Relaxed structures from a DFT study of C on O's site in free-standing monolayer SnO

They can include metastable forms and reference structures, such as a clean host or a free molecule. Learned potentials proposed many of the starting structures, and made any amorphous part.

A slab (CO49Sn50, charge -1, net moment 1 μB), relaxed in HSE06:
100
Lattice="18.8887 0 0 0 18.8887 0 0 0 18" pbc="T T F"
Sn 16.796 5.712 7.783
Sn 1.838 5.761 7.792
Sn 5.773 9.329 7.835
Sn 1.823 9.391 7.828
Sn 9.55 9.424 7.828
Sn 16.916 9.532 7.829
Sn 13.161 9.575 7.832
Sn 1.972 13.133 7.829
Sn 5.725 13.093 7.832
Sn 9.338 13.245 7.828
Sn 13.117 13.338 7.835
Sn 17.067 13.273 7.827
Sn 17.052 16.906 7.791
Sn 2.091 16.956 7.783
Sn 13.354 1.74 7.897
Sn 16.986 1.802 7.936
Sn 9.444 1.888 7.872
Sn 1.902 1.979 7.936
Sn 5.535 2.038 7.898
Sn 9.59 5.589 7.887
Sn 13.245 5.623 7.867
Sn 5.738 5.73 7.855
Sn 13.153 16.936 7.855
Sn 5.641 17.044 7.867
Sn 9.299 17.077 7.887
O 18.695 5.731 8.822
O 0.193 16.937 8.823
O 16.764 3.846 8.868
O 3.819 5.845 8.874
O 13.181 7.646 8.886
O 3.793 9.338 8.88
O 9.444 11.335 8.941
O 15.098 13.328 8.88
O 5.705 15.021 8.887
O 15.072 16.821 8.874
O 2.123 18.823 8.867
O 5.564 0.134 8.979
O 11.403 1.786 8.97
C 0 1.89 9.027
O 7.486 1.989 8.97
O 13.323 3.644 8.978
O 7.704 5.653 9.004
O 9.631 7.5 8.972
O 16.822 7.654 8.955
O 7.719 9.348 8.981
O 18.791 9.46 8.979
O 15.01 9.62 8.989
O 5.755 11.149 9.013
O 1.906 11.234 9.016
O 16.983 11.43 9.016
O 13.133 11.519 9.013
O 3.877 13.046 8.989
O 0.098 13.204 8.98
O 11.17 13.321 8.979
O 2.065 15.012 8.954
O 9.257 15.168 8.974
O 11.186 17.013 9.002
O 9.347 0.069 9.087
O 9.542 3.706 9.086
O 5.654 3.929 9.076
O 1.901 4.076 9.071
O 11.467 5.57 9.114
O 14.977 5.742 9.135
O 1.78 7.561 9.054
O 5.803 7.552 9.115
O 11.357 9.533 9.09
O 7.53 13.136 9.09
O 13.088 15.114 9.115
O 17.11 15.105 9.052
O 3.908 16.925 9.135
O 7.42 17.096 9.113
O 16.988 18.593 9.069
O 13.236 18.736 9.075
O 15.177 1.701 9.2
O 3.712 2.078 9.201
Sn 18.794 3.839 10.052
Sn 18.739 7.528 10.11
Sn 3.773 7.567 10.143
Sn 3.825 11.187 10.131
Sn 15.063 11.479 10.131
Sn 0.15 15.138 10.11
Sn 15.118 15.099 10.143
Sn 0.094 18.83 10.051
Sn 3.769 0.034 10.209
Sn 7.439 0.124 10.193
Sn 11.449 3.653 10.192
Sn 15.117 3.745 10.209
Sn 7.578 3.805 10.189
Sn 3.73 3.998 10.217
Sn 7.713 7.518 10.181
Sn 11.425 7.568 10.178
Sn 15.01 7.66 10.154
Sn 7.618 11.232 10.172
Sn 0 11.332 10.155
Sn 11.27 11.438 10.172
Sn 3.876 15.007 10.154
Sn 7.462 15.1 10.178
Sn 11.177 15.149 10.181
Sn 15.16 18.669 10.216
Sn 11.312 18.86 10.189

A slab (CO49Sn50, charge -1, net moment 1 μB), relaxed in HSE06:
100
Lattice="18.8887 0 0 0 18.8887 0 0 0 18" pbc="T T F"
Sn 1.849 5.72 7.796
Sn 16.786 5.673 7.783
Sn 5.739 9.339 7.829
Sn 1.799 9.358 7.818
Sn 9.556 9.466 7.826
Sn 16.935 9.5 7.819
Sn 13.2 9.59 7.825
Sn 5.683 13.079 7.823
Sn 1.945 13.153 7.818
Sn 9.339 13.219 7.825
Sn 13.164 13.337 7.828
Sn 17.096 13.3 7.818
Sn 2.099 16.998 7.777
Sn 17.052 16.956 7.792
Sn 13.313 1.734 7.895
Sn 16.971 1.801 7.946
Sn 9.442 1.88 7.857
Sn 1.925 1.994 7.944
Sn 5.577 2.042 7.895
Sn 9.593 5.64 7.877
Sn 13.226 5.634 7.861
Sn 5.761 5.748 7.854
Sn 13.146 16.923 7.852
Sn 5.649 17.028 7.86
Sn 9.296 17.024 7.878
O 18.694 5.679 8.811
O 0.201 16.998 8.817
O 16.735 3.825 8.894
O 3.842 5.829 8.87
O 16.826 7.605 8.944
O 13.193 7.664 8.878
O 3.75 9.324 8.879
O 7.696 9.384 8.948
O 11.206 13.302 8.942
O 15.153 13.344 8.883
O 5.679 15 8.881
O 2.052 15.054 8.93
O 15.067 16.845 8.87
O 2.156 18.856 8.879
O 9.343 0.027 9.045
O 5.601 0.125 8.963
O 11.366 1.78 8.986
C 0.004 1.898 9.009
O 7.52 1.983 8.99
O 13.276 3.647 8.966
O 9.542 3.736 9.036
O 7.725 5.703 9.011
O 1.772 7.514 9.045
O 9.638 7.564 8.968
O 18.786 9.416 8.996
O 15.051 9.608 8.992
O 5.697 11.146 9.02
O 1.867 11.226 8.974
O 9.449 11.345 8.988
O 17.018 11.424 8.969
O 13.197 11.529 9.016
O 3.826 13.051 8.988
O 0.099 13.234 9.005
O 9.254 15.111 8.982
O 17.131 15.154 9.033
O 11.177 16.964 8.999
O 5.709 3.943 9.064
O 1.926 4.063 9.114
O 11.453 5.611 9.118
O 14.951 5.725 9.131
O 5.794 7.574 9.116
O 11.391 9.573 9.066
O 7.497 13.107 9.057
O 13.116 15.101 9.118
O 3.921 16.938 9.131
O 7.423 17.049 9.111
O 16.974 18.621 9.104
O 13.194 18.724 9.068
O 15.127 1.697 9.192
O 3.767 2.091 9.194
Sn 18.795 3.827 10.062
Sn 18.736 7.483 10.107
Sn 3.763 7.554 10.14
Sn 15.018 7.645 10.148
Sn 3.773 11.183 10.122
Sn 18.886 11.325 10.143
Sn 15.117 11.481 10.121
Sn 3.855 15.017 10.144
Sn 15.144 15.118 10.138
Sn 0.155 15.182 10.104
Sn 0.101 18.855 10.058
Sn 3.808 0.044 10.206
Sn 7.46 0.096 10.182
Sn 11.42 3.67 10.181
Sn 15.073 3.737 10.209
Sn 7.611 3.825 10.181
Sn 3.776 3.998 10.223
Sn 7.712 7.564 10.174
Sn 11.435 7.607 10.17
Sn 7.586 11.234 10.17
Sn 11.31 11.45 10.17
Sn 7.445 15.062 10.17
Sn 11.192 15.113 10.174
Sn 15.127 18.677 10.221
Sn 11.284 18.833 10.181

A slab (CO49Sn50, charge -2), relaxed in HSE06:
100
Lattice="18.8887 0 0 0 18.8887 0 0 0 18" pbc="T T F"
Sn 1.933 5.873 7.797
Sn 16.936 5.868 7.799
Sn 1.979 9.518 7.844
Sn 16.897 9.529 7.845
Sn 1.992 13.137 7.84
Sn 16.909 13.148 7.84
Sn 5.878 13.216 7.845
Sn 13.006 13.235 7.847
Sn 1.954 16.8 7.79
Sn 16.955 16.794 7.79
Sn 1.732 1.894 7.892
Sn 5.391 1.901 7.9
Sn 9.445 1.89 7.922
Sn 13.498 1.878 7.901
Sn 17.156 1.888 7.892
Sn 9.455 5.449 7.918
Sn 5.625 5.616 7.889
Sn 13.272 5.608 7.89
Sn 9.452 9.328 7.869
Sn 5.883 9.429 7.851
Sn 13.01 9.449 7.85
Sn 9.437 13.336 7.864
Sn 5.618 17.06 7.882
Sn 13.263 17.052 7.883
Sn 9.434 17.218 7.911
O 18.876 6.126 8.664
O 0.013 16.537 8.652
O 9.444 11.333 8.832
O 7.428 1.898 8.938
O 11.462 1.882 8.939
O 1.864 4.087 8.924
O 17.009 4.073 8.916
O 3.991 9.533 8.907
O 18.88 9.543 8.883
O 14.892 9.557 8.916
O 0.009 13.125 8.878
O 3.998 13.109 8.912
O 14.896 13.132 8.904
O 1.878 18.591 8.912
O 17.025 18.577 8.921
O 7.507 5.486 9.029
O 11.404 5.482 9.039
O 9.458 7.31 9.01
O 5.812 7.563 8.983
O 13.086 7.572 8.966
O 5.956 11.319 9.002
O 12.933 11.347 9.003
O 5.803 15.095 8.956
O 13.076 15.103 8.975
O 9.431 15.355 9.001
O 7.486 17.184 9.031
O 11.38 17.18 9.023
O 13.406 0.043 9.077
O 5.477 0.065 9.068
O 5.481 3.734 9.079
O 13.414 3.712 9.073
O 3.85 5.82 9.093
O 15.03 5.811 9.115
O 2.023 7.761 9.085
O 16.843 7.766 9.075
O 7.733 9.345 9.149
O 1.999 11.326 9.1
O 16.891 11.343 9.101
O 7.717 13.308 9.147
O 11.156 13.321 9.144
O 2.048 14.902 9.067
O 16.864 14.906 9.078
O 15.038 16.847 9.086
O 3.86 16.857 9.105
O 9.437 0.127 9.193
C 0 1.888 9.234
O 3.528 1.901 9.158
O 15.36 1.875 9.159
O 9.453 3.651 9.198
O 11.171 9.358 9.153
Sn 18.878 7.667 10.091
Sn 0 11.336 10.138
Sn 3.967 11.323 10.136
Sn 14.922 11.346 10.137
Sn 0.011 15.002 10.082
Sn 7.42 0.116 10.205
Sn 11.458 0.105 10.206
Sn 7.43 3.671 10.209
Sn 11.468 3.66 10.21
Sn 15.297 3.845 10.205
Sn 18.883 3.814 10.182
Sn 3.587 3.863 10.203
Sn 7.607 7.415 10.199
Sn 11.302 7.421 10.198
Sn 3.893 7.665 10.177
Sn 14.986 7.671 10.178
Sn 7.72 11.328 10.197
Sn 11.168 11.341 10.197
Sn 3.904 14.998 10.171
Sn 14.995 15.003 10.171
Sn 7.587 15.246 10.189
Sn 11.282 15.251 10.192
Sn 0.006 18.849 10.178
Sn 3.591 18.819 10.2
Sn 15.303 18.801 10.199

A slab (CO49Sn50, charge +2), relaxed in rev-vdW-DF2:
100
Lattice="19.0771 0 0 0 19.0771 0 0 0 18" pbc="T T F"
Sn 2.018 2.386 7.107
Sn 5.733 1.97 7.6
Sn 5.782 5.653 7.578
Sn 17.084 5.881 7.639
Sn 1.747 5.98 7.567
Sn 17.068 9.779 7.64
Sn 9.685 1.946 7.675
Sn 9.736 5.569 7.683
Sn 13.484 5.677 7.693
Sn 5.862 9.34 7.689
Sn 1.986 9.526 7.697
Sn 9.542 9.474 7.738
Sn 13.249 9.69 7.716
Sn 2.135 13.158 7.738
Sn 9.455 17.251 7.676
Sn 5.58 17.405 7.74
Sn 13.551 1.735 7.765
Sn 5.716 13.315 7.763
Sn 17.184 13.41 7.81
Sn 9.352 13.454 7.753
Sn 13.206 13.487 7.811
Sn 13.352 17.052 7.848
Sn 1.808 17.04 7.852
Sn 17.279 1.596 8.024
Sn 17.268 17.053 8.127
O 1.625 3.984 8.535
O 3.553 1.936 8.552
O 3.673 5.747 8.625
C 0.521 1.523 8.666
O 7.663 1.997 8.726
O 17.212 3.672 8.715
O 7.732 5.521 8.695
O 17.048 7.857 8.721
O 19.04 9.676 8.732
O 13.619 3.684 8.838
O 5.589 3.794 8.836
O 9.675 7.444 8.843
O 13.389 7.693 8.778
O 3.965 9.331 8.84
O 5.823 11.292 8.765
O 9.392 11.482 8.84
O 0.22 13.219 8.818
O 2.123 15.145 8.781
O 5.529 15.517 8.837
O 7.501 17.4 8.838
O 9.562 0.089 8.871
O 11.632 1.844 8.859
O 11.679 5.591 8.921
O 18.856 5.878 8.947
O 5.823 7.388 8.911
O 15.148 9.763 8.868
O 11.215 13.492 8.937
O 15.217 13.466 8.895
O 9.311 15.408 8.911
O 11.355 17.156 8.87
O 3.518 17.594 8.947
O 5.632 0.249 9.035
O 9.717 3.735 9.025
O 15.36 5.754 8.976
O 1.799 7.704 8.964
O 7.71 9.342 8.999
O 11.382 9.581 8.984
O 2.124 11.299 8.998
O 13.19 11.625 8.969
O 17.142 11.584 9.021
O 13.402 18.908 9.02
O 15.404 1.637 9.126
O 3.994 13.252 9.15
O 7.45 13.463 9.055
O 15.33 17.013 9.091
O 17.382 15.147 9.231
O 13.25 15.269 9.196
O 1.008 0.606 9.378
O 0.309 17.019 9.441
O 17.303 18.817 9.567
Sn 3.652 3.886 9.824
Sn 19.001 3.948 9.913
Sn 7.694 3.781 10.015
Sn 7.745 7.398 10.05
Sn 3.854 7.5 10.023
Sn 15.23 7.789 10.018
Sn 18.929 7.826 10.031
Sn 7.652 0.162 10.056
Sn 3.748 0.319 10.051
Sn 11.66 3.715 10.102
Sn 15.379 3.785 10.084
Sn 11.534 7.574 10.06
Sn 4.006 11.222 10.131
Sn 0.058 11.394 10.078
Sn 7.601 11.372 10.098
Sn 11.287 11.533 10.115
Sn 15.164 11.563 10.125
Sn 3.852 15.206 10.145
Sn 7.47 15.453 10.087
Sn 11.429 19.051 10.093
Sn 0.229 14.918 10.246
Sn 11.222 15.338 10.169
Sn 15.186 15.156 10.296
Sn 15.159 18.91 10.374
Sn 18.881 18.478 10.893

A slab (CO49Sn50, charge +1, net moment 1 μB), relaxed in r2SCAN+rVV10:
100
Lattice="18.7767 0 0 0 18.7767 0 0 0 18" pbc="T T F"
Sn 1.933 2.323 7.223
Sn 5.719 5.589 7.62
Sn 16.841 5.718 7.63
Sn 1.825 5.946 7.581
Sn 5.57 1.847 7.664
Sn 5.812 9.296 7.743
Sn 16.82 9.536 7.695
Sn 13.367 1.768 7.849
Sn 9.505 1.859 7.767
Sn 9.512 5.438 7.758
Sn 13.206 5.551 7.76
Sn 1.978 9.388 7.77
Sn 9.36 9.366 7.78
Sn 12.995 9.485 7.752
Sn 2.055 12.955 7.812
Sn 5.593 13.194 7.84
Sn 13.014 13.237 7.834
Sn 9.222 13.311 7.804
Sn 9.347 16.996 7.76
Sn 5.419 17.138 7.829
Sn 17.003 1.592 7.942
Sn 16.907 13.124 7.857
Sn 1.691 16.811 7.896
Sn 13.198 16.797 7.885
Sn 16.949 16.751 8.117
O 1.814 4.034 8.537
O 3.476 1.858 8.635
C 0.395 1.637 8.725
O 16.962 3.696 8.689
O 3.772 5.742 8.695
O 7.492 1.868 8.788
O 5.497 3.685 8.805
O 7.573 5.413 8.822
O 18.67 5.791 8.798
O 9.454 7.341 8.842
O 13.093 7.534 8.832
O 16.789 7.681 8.797
O 18.765 9.456 8.791
O 5.751 11.213 8.848
O 2.001 14.909 8.817
O 7.372 17.107 8.838
O 11.443 1.807 8.921
O 15.083 5.673 8.935
O 5.821 7.38 8.879
O 3.952 9.262 8.878
O 14.876 9.534 8.858
O 9.245 11.379 8.858
O 0.165 12.97 8.895
O 14.968 13.165 8.935
O 11.258 16.905 8.928
O 9.425 0.047 8.992
O 13.354 3.669 8.974
O 11.386 5.481 8.981
O 1.876 7.594 9.027
O 11.144 9.428 9.021
O 12.96 11.387 8.98
O 11.068 13.288 8.965
O 9.226 15.211 9.01
O 5.389 15.305 8.952
O 3.358 17.279 9.049
O 13.256 18.651 9.032
O 5.47 0.165 9.135
O 9.494 3.609 9.08
O 7.617 9.3 9.087
O 2.066 11.122 9.076
O 16.861 11.306 9.053
O 7.344 13.35 9.072
O 15.068 16.708 9.138
O 15.171 1.717 9.203
O 3.875 13.079 9.187
O 17.044 14.852 9.24
O 13.074 14.989 9.171
O 0.949 0.582 9.375
O 0.192 16.718 9.435
O 16.961 18.521 9.44
Sn 3.622 3.862 9.845
Sn 0.031 3.782 9.854
Sn 14.976 7.603 10.023
Sn 18.67 7.588 10.03
Sn 7.482 0.109 10.112
Sn 3.555 0.313 10.129
Sn 7.496 3.653 10.054
Sn 15.201 3.758 10.11
Sn 7.619 7.33 10.085
Sn 3.878 7.444 10.051
Sn 11.28 7.444 10.084
Sn 0.04 11.154 10.13
Sn 7.505 11.278 10.141
Sn 14.906 11.296 10.13
Sn 11.1 11.362 10.126
Sn 7.359 15.259 10.135
Sn 11.308 18.752 10.143
Sn 11.425 3.639 10.166
Sn 3.942 11.101 10.178
Sn 3.689 15.036 10.193
Sn 11.12 15.101 10.199
Sn 0.16 14.685 10.274
Sn 14.963 14.872 10.304
Sn 14.967 18.658 10.377
Sn 18.552 18.295 10.777

A slab (CO49Sn50, charge +1, net moment 1 μB), relaxed in rev-vdW-DF2:
100
Lattice="19.0771 0 0 0 19.0771 0 0 0 18" pbc="T T F"
Sn 1.928 2.36 7.201
Sn 1.837 6.039 7.543
Sn 5.653 1.894 7.63
Sn 5.813 5.664 7.583
Sn 17.099 5.816 7.601
Sn 9.675 1.89 7.726
Sn 9.69 5.515 7.718
Sn 13.436 5.645 7.724
Sn 5.915 9.413 7.702
Sn 2.015 9.525 7.726
Sn 9.515 9.507 7.744
Sn 13.2 9.653 7.717
Sn 17.085 9.707 7.653
Sn 9.484 17.279 7.72
Sn 13.602 1.779 7.811
Sn 2.108 13.151 7.768
Sn 17.19 13.337 7.822
Sn 5.694 13.387 7.799
Sn 9.352 13.524 7.763
Sn 13.207 13.458 7.8
Sn 13.401 17.047 7.846
Sn 5.507 17.431 7.797
Sn 17.279 1.611 7.933
Sn 1.734 17.071 7.875
Sn 17.231 17.008 8.095
O 1.813 4.102 8.509
O 3.514 1.899 8.6
C 0.385 1.671 8.743
O 7.623 1.912 8.737
O 17.221 3.751 8.664
O 3.817 5.828 8.651
O 19.068 9.619 8.742
O 5.58 3.747 8.793
O 7.715 5.481 8.774
O 18.947 5.896 8.777
O 9.624 7.444 8.805
O 13.309 7.672 8.793
O 17.045 7.828 8.758
O 4.03 9.384 8.839
O 15.108 9.717 8.825
O 5.853 11.371 8.796
O 9.382 11.554 8.816
O 2.058 15.143 8.778
O 7.482 17.407 8.816
O 11.652 1.825 8.885
O 13.592 3.719 8.925
O 15.325 5.776 8.93
O 5.923 7.467 8.858
O 0.197 13.168 8.853
O 15.211 13.389 8.886
O 11.218 13.512 8.931
O 5.482 15.556 8.904
O 11.425 17.169 8.889
O 9.583 0.059 8.964
O 11.597 5.563 8.955
O 1.897 7.716 9.004
O 11.321 9.586 8.998
O 2.125 11.285 9.038
O 17.139 11.503 9.035
O 13.154 11.593 8.959
O 9.348 15.464 8.969
O 3.425 17.572 9.019
O 13.473 18.92 8.999
O 5.557 0.2 9.117
O 9.675 3.66 9.056
O 7.745 9.424 9.061
O 7.454 13.556 9.056
O 15.314 16.947 9.092
O 15.415 1.719 9.203
O 3.957 13.278 9.163
O 17.348 15.083 9.221
O 13.268 15.224 9.164
O 0.935 0.641 9.415
O 0.231 16.987 9.436
O 17.234 18.785 9.448
Sn 0.009 3.861 9.849
Sn 3.667 3.929 9.821
Sn 7.64 3.709 10.026
Sn 3.938 7.548 10.025
Sn 15.213 7.746 10.001
Sn 18.959 7.727 10.004
Sn 7.605 0.133 10.088
Sn 3.616 0.329 10.108
Sn 11.636 3.688 10.139
Sn 15.442 3.811 10.095
Sn 7.757 7.425 10.059
Sn 11.473 7.562 10.059
Sn 0.055 11.332 10.098
Sn 4.021 11.256 10.146
Sn 7.624 11.441 10.113
Sn 15.143 11.497 10.106
Sn 11.263 11.552 10.103
Sn 7.467 15.508 10.109
Sn 11.496 19.045 10.115
Sn 3.771 15.256 10.164
Sn 11.274 15.346 10.176
Sn 0.185 14.908 10.255
Sn 15.197 15.104 10.281
Sn 15.2 18.931 10.365
Sn 18.837 18.555 10.799

A slab (CO49Sn50), relaxed in rev-vdW-DF2:
100
Lattice="19.0771 0 0 0 19.0771 0 0 0 18" pbc="T T F"
Sn 9.542 1.905 7.825
Sn 13.362 5.694 7.847
Sn 16.916 5.735 7.759
Sn 1.867 5.794 7.754
Sn 5.829 5.806 7.834
Sn 1.801 9.448 7.797
Sn 5.79 9.409 7.806
Sn 9.661 9.555 7.811
Sn 17.102 9.619 7.798
Sn 13.348 9.702 7.808
Sn 5.73 13.19 7.809
Sn 1.979 13.27 7.798
Sn 9.415 13.335 7.811
Sn 17.282 13.439 7.797
Sn 13.289 13.478 7.806
Sn 13.252 17.079 7.833
Sn 17.211 17.093 7.753
Sn 2.162 17.156 7.759
Sn 5.717 17.197 7.847
Sn 13.419 1.728 7.878
Sn 5.662 2.083 7.877
Sn 9.715 5.708 7.858
Sn 9.365 17.181 7.859
Sn 17.102 1.785 7.999
Sn 1.974 2.028 8.001
O 18.856 5.704 8.804
O 3.847 5.87 8.844
O 15.234 17.014 8.844
O 0.222 17.186 8.803
O 16.912 3.824 8.915
O 13.357 7.739 8.868
O 16.988 7.668 8.91
O 3.767 9.389 8.866
O 7.764 9.454 8.936
O 11.313 13.435 8.935
O 15.314 13.497 8.864
O 2.091 15.223 8.908
O 5.721 15.153 8.868
O 2.165 19.066 8.915
O 9.423 0.032 9.035
O 5.664 0.155 8.958
O 11.48 1.781 8.98
C 0 1.906 8.999
O 7.603 2.029 8.977
O 13.415 3.659 8.956
O 9.66 3.778 9.033
O 7.813 5.758 8.992
O 1.755 7.57 9.045
O 9.752 7.639 8.985
O 18.956 9.508 9.02
O 15.222 9.718 9.01
O 5.737 11.231 9.018
O 1.879 11.325 8.969
O 9.538 11.445 9.002
O 17.204 11.562 8.971
O 13.341 11.658 9.02
O 3.857 13.172 9.012
O 0.127 13.38 9.021
O 9.326 15.25 8.986
O 17.326 15.316 9.044
O 11.269 17.128 8.992
O 5.76 3.993 9.094
O 1.916 4.073 9.086
O 11.594 5.669 9.139
O 5.835 7.623 9.135
O 11.527 9.669 9.071
O 7.549 13.222 9.073
O 13.246 15.262 9.136
O 7.485 17.222 9.138
O 17.161 18.816 9.081
O 13.322 18.893 9.092
O 15.285 1.686 9.198
O 3.793 2.128 9.196
O 15.112 5.754 9.158
O 3.967 17.138 9.157
Sn 18.954 3.882 9.999
Sn 0.121 19.008 9.998
Sn 18.901 7.57 10.124
Sn 3.806 11.269 10.145
Sn 15.275 11.619 10.145
Sn 0.179 15.319 10.123
Sn 3.886 0.04 10.247
Sn 7.543 0.111 10.205
Sn 11.538 3.702 10.205
Sn 15.191 3.774 10.247
Sn 7.714 3.879 10.203
Sn 3.826 4.067 10.242
Sn 3.79 7.62 10.156
Sn 7.796 7.632 10.196
Sn 11.573 7.694 10.199
Sn 15.176 7.735 10.169
Sn 7.65 11.322 10.195
Sn 0.003 11.444 10.176
Sn 11.427 11.567 10.195
Sn 3.903 15.157 10.169
Sn 7.505 15.197 10.199
Sn 11.283 15.256 10.196
Sn 15.291 15.265 10.155
Sn 15.254 18.82 10.241
Sn 11.369 19.007 10.204

A slab (CO49Sn50, charge -1, net moment 1 μB), relaxed in rev-vdW-DF2:
100
Lattice="19.0771 0 0 0 19.0771 0 0 0 18" pbc="T T F"
Sn 9.541 1.902 7.829
Sn 13.37 5.685 7.844
Sn 16.95 5.728 7.763
Sn 1.853 5.773 7.775
Sn 5.815 5.801 7.83
Sn 5.795 9.42 7.808
Sn 1.81 9.45 7.806
Sn 9.656 9.551 7.803
Sn 17.107 9.604 7.808
Sn 13.336 9.69 7.808
Sn 5.741 13.202 7.809
Sn 1.973 13.282 7.808
Sn 9.423 13.344 7.804
Sn 17.273 13.435 7.807
Sn 13.288 13.47 7.809
Sn 13.271 17.086 7.832
Sn 17.231 17.116 7.774
Sn 2.128 17.164 7.763
Sn 5.705 17.204 7.846
Sn 13.456 1.742 7.873
Sn 17.146 1.797 7.926
Sn 1.934 2.019 7.926
Sn 5.625 2.069 7.873
Sn 9.7 5.69 7.853
Sn 9.38 17.197 7.856
O 18.875 5.733 8.809
O 0.206 17.158 8.811
O 16.907 3.85 8.883
O 3.866 5.882 8.853
O 13.336 7.738 8.87
O 16.991 7.683 8.935
O 3.786 9.409 8.871
O 7.773 9.461 8.938
O 11.309 13.432 8.937
O 15.299 13.478 8.872
O 2.087 15.205 8.931
O 5.739 15.152 8.872
O 15.22 17.006 8.855
O 2.171 19.044 8.881
O 9.435 0.035 9.038
O 5.658 0.133 8.958
O 11.487 1.794 8.974
C 0.001 1.908 9.008
O 7.595 2.013 8.973
O 13.419 3.679 8.956
O 9.647 3.772 9.033
O 7.805 5.754 8.994
O 1.782 7.587 9.049
O 9.741 7.632 8.963
O 18.971 9.514 9.009
O 15.204 9.712 8.997
O 5.757 11.245 9.02
O 1.89 11.335 8.982
O 9.54 11.448 8.981
O 17.192 11.548 8.982
O 13.324 11.646 9.021
O 3.873 13.176 8.998
O 0.111 13.369 9.013
O 9.339 15.26 8.97
O 17.303 15.3 9.047
O 11.28 17.133 8.993
O 5.758 3.987 9.071
O 1.932 4.093 9.109
O 11.579 5.664 9.12
O 15.11 5.775 9.144
O 5.846 7.636 9.12
O 11.508 9.662 9.067
O 7.569 13.232 9.067
O 13.24 15.251 9.124
O 3.965 17.115 9.146
O 7.497 17.225 9.12
O 17.149 18.801 9.105
O 13.327 18.9 9.071
O 15.28 1.704 9.198
O 3.801 2.111 9.197
Sn 18.967 3.85 10.075
Sn 18.916 7.553 10.127
Sn 3.815 11.284 10.142
Sn 15.266 11.603 10.142
Sn 0.166 15.335 10.127
Sn 0.113 19.043 10.075
Sn 3.846 0.053 10.226
Sn 7.534 0.11 10.194
Sn 11.545 3.7 10.192
Sn 15.231 3.761 10.226
Sn 7.69 3.864 10.19
Sn 3.806 4.039 10.237
Sn 3.793 7.62 10.152
Sn 7.793 7.627 10.184
Sn 11.558 7.679 10.184
Sn 15.172 7.724 10.166
Sn 7.662 11.331 10.186
Sn 0.002 11.441 10.172
Sn 11.417 11.562 10.186
Sn 3.903 15.165 10.166
Sn 7.518 15.211 10.186
Sn 11.291 15.262 10.186
Sn 15.293 15.267 10.153
Sn 15.278 18.851 10.237
Sn 11.394 19.021 10.192

A slab (CO49Sn50, charge -2), relaxed in rev-vdW-DF2:
100
Lattice="19.0771 0 0 0 19.0771 0 0 0 18" pbc="T T F"
Sn 1.948 5.93 7.78
Sn 17.103 5.923 7.777
Sn 5.945 9.52 7.836
Sn 13.135 9.549 7.828
Sn 1.993 9.613 7.831
Sn 17.068 9.628 7.828
Sn 2.008 13.266 7.832
Sn 5.938 13.349 7.833
Sn 17.086 13.281 7.83
Sn 13.133 13.378 7.834
Sn 1.972 16.975 7.783
Sn 17.132 16.967 7.781
Sn 1.756 1.919 7.867
Sn 5.436 1.925 7.884
Sn 9.538 1.907 7.902
Sn 13.64 1.892 7.881
Sn 17.32 1.904 7.865
Sn 9.552 5.498 7.894
Sn 5.685 5.677 7.868
Sn 13.4 5.664 7.86
Sn 9.548 9.423 7.851
Sn 9.527 13.477 7.852
Sn 5.67 17.232 7.866
Sn 13.396 17.218 7.866
Sn 9.523 17.397 7.895
O 19.06 6.146 8.697
O 0.017 16.753 8.705
O 9.538 11.451 8.829
O 7.493 1.917 8.925
O 11.584 1.897 8.923
O 1.892 4.117 8.911
O 17.165 4.098 8.896
O 4.03 9.618 8.906
O 15.038 9.649 8.911
O 19.067 9.641 8.88
O 4.036 13.245 8.918
O 0.01 13.25 8.883
O 15.049 13.276 8.904
O 1.91 18.803 8.898
O 17.185 18.784 8.908
O 7.595 5.543 9.025
O 11.511 5.535 9.031
O 9.557 7.392 8.991
O 5.877 7.633 8.989
O 13.211 7.644 8.951
O 6.011 11.43 9.003
O 13.065 11.468 8.998
O 5.86 15.253 8.959
O 13.205 15.263 8.989
O 9.519 15.507 8.997
O 7.562 17.36 9.032
O 11.485 17.352 9.02
O 13.542 0.031 9.078
O 5.526 0.06 9.068
O 5.538 3.787 9.08
O 13.547 3.758 9.062
O 3.878 5.888 9.075
O 15.187 5.876 9.094
O 2.027 7.836 9.092
O 17.019 7.844 9.075
O 2.022 11.436 9.114
O 17.054 11.456 9.112
O 2.055 15.05 9.078
O 17.052 15.057 9.09
O 3.883 17.021 9.103
O 15.204 17.008 9.075
O 9.528 0.135 9.206
C -0.001 1.913 9.21
O 3.572 1.928 9.179
O 15.504 1.894 9.176
O 9.548 3.679 9.203
O 7.811 9.441 9.155
O 11.286 9.459 9.159
O 7.788 13.441 9.161
O 11.267 13.46 9.152
Sn 19.06 7.738 10.116
Sn 0.015 15.155 10.119
Sn 7.489 0.124 10.222
Sn 11.574 0.108 10.221
Sn 7.505 3.707 10.223
Sn 11.587 3.692 10.219
Sn 3.623 3.91 10.222
Sn 15.447 3.885 10.218
Sn 19.066 3.864 10.178
Sn 7.692 7.485 10.214
Sn 11.414 7.492 10.207
Sn 3.928 7.741 10.193
Sn 15.133 7.75 10.186
Sn -0.001 11.445 10.163
Sn 4.01 11.431 10.157
Sn 7.797 11.44 10.217
Sn 11.28 11.459 10.215
Sn 15.066 11.462 10.153
Sn 3.939 15.146 10.192
Sn 15.152 15.153 10.192
Sn 7.66 15.406 10.211
Sn 11.388 15.412 10.214
Sn 0.008 19.039 10.179
Sn 3.625 19.014 10.223
Sn 15.456 18.989 10.22
